Relaxed structures from a DFT study of the aqueous cleavage of the Sn-O bond of Sn(OH)3-OSn(OH)3 (a cluster model of SnO2) by F⁻; 4 further explicit waters

They can include metastable forms and fragments. Learned potentials proposed many of the starting structures.

The reactants' complex (1 F, 14 H, 11 O and 2 Sn atoms, charge -1, singlet), relaxed in B3LYP-D4 in a continuum of water:
28
pbc="F F F"
O 0.885 1.589 1.759
Sn 2.19 0.872 0.391
O 1.506 0.756 -1.5
O 3.122 2.64 0.003
O 1.137 -0.953 0.702
Sn -0.89 -1.615 0.405
O -1.09 -2.157 2.348
O -0.176 -3.438 -0.153
O -0.577 -0.831 -1.602
F -2.813 -0.081 -2.328
O -2.791 1.803 -0.598
O -2.845 -1.817 -0.094
O -1.352 0.4 1.095
O 3.795 -0.168 0.984
H 0.913 2.559 1.798
H 1.647 1.578 -1.997
H 3.601 2.964 0.782
H -0.689 -3.028 2.494
H 0.028 -3.451 -1.1
H -0.558 0.94 1.396
H -3.039 -1.268 -0.882
H 0.154 -0.147 -1.66
H -1.878 0.971 0.449
H -2.303 2.556 -0.964
H -2.844 1.129 -1.341
H -1.455 -0.461 -1.992
H 1.73 -1.722 0.691
H 4.592 0.384 0.912

The products' complex (1 F, 14 H, 11 O and 2 Sn atoms, charge -1, singlet), relaxed in B3LYP-D4 in a continuum of water:
28
pbc="F F F"
O -0.024 -0.715 1.755
Sn 0.973 1.084 1.961
O 0.792 0.848 3.954
O 2.55 0.312 0.939
O 1.87 2.901 2.283
Sn -1.881 -1.178 -1.461
O -0.655 0.666 -1.559
O -3.477 -0.299 -2.36
O -0.028 -2.018 -0.494
F -2.66 -3.05 -1.372
O -2.5 -0.706 0.4
O -0.958 -1.576 -3.22
O 1.857 -0.36 -1.556
O -0.458 1.866 0.745
H 0.05 -1.255 2.557
H 1.196 1.597 4.42
H 3.296 0.932 0.966
H 0.293 0.427 -1.729
H -4.088 0.054 -1.695
H 0.058 -1.593 0.422
H 2.102 3.328 1.443
H 0.759 -1.68 -0.986
H 2.6 -0.382 -2.177
H -0.32 2.821 0.631
H -1.208 -2.461 -3.526
H 2.22 -0.079 -0.671
H -1.731 -0.644 1.007
H -0.628 1.16 -0.674

An intermediate (1 F, 14 H, 11 O and 2 Sn atoms, charge -1, singlet), relaxed in B3LYP-D4 in a continuum of water:
28
pbc="F F F"
O 1.153 0.999 1.364
Sn -0.155 2.017 0.174
O 0.267 3.867 0.914
O 0.548 2.546 -1.637
O -0.48 0.106 -0.742
Sn -1.166 -1.748 0.042
O -1.999 -2.361 -1.706
O -0.105 -1.204 1.947
O -2.74 -0.64 0.715
F -1.778 -3.341 1.136
O 1.656 0.177 -2.562
O 0.622 -2.634 -0.384
O 2.681 -0.827 -0.157
O -2.048 2.003 0.791
H 1.545 1.56 2.053
H -0.168 4.004 1.77
H 0.906 3.448 -1.612
H -2.902 -2.018 -1.79
H 0.446 -0.362 1.839
H -3.104 -1.008 1.536
H 0.509 -1.898 2.238
H 1.483 1.127 -2.381
H 2.258 -0.144 0.407
H 0.595 -3.041 -1.264
H 2.188 -0.13 -1.791
H 1.984 -1.527 -0.226
H 0.187 -0.04 -1.454
H -2.381 1.068 0.779

An intermediate (1 F, 14 H, 11 O and 2 Sn atoms, charge -1, singlet), relaxed in B3LYP-D4 in a continuum of water:
28
pbc="F F F"
O 1.59 2.749 -1.039
Sn 1.788 0.817 -1.516
O 3.195 1.148 -2.923
O 2.783 -0.335 -0.244
O -0.021 0.543 0.091
Sn -0.917 -1.582 0.647
O -2.77 -0.692 0.468
O 1.044 -2.141 0.78
O -0.79 -1.957 -1.362
F -1.676 -3.4 1.105
O -2.261 1.717 -0.563
O -0.816 -0.946 2.601
O 0.647 1.274 2.512
O 0.506 -0.04 -2.757
H 0.97 2.889 -0.306
H 3.847 1.804 -2.63
H 2.16 -0.995 0.167
H -3.349 -1.23 -0.095
H 1.286 -2.278 1.709
H -2.647 0.852 -0.246
H -2.399 1.726 -1.523
H -1.678 -2.017 -1.748
H 0.149 0.442 2.751
H -1.705 -0.748 2.935
H 1.58 1.081 2.695
H -0.802 1.114 -0.21
H 0.294 0.942 0.967
H -0.008 -0.738 -2.264
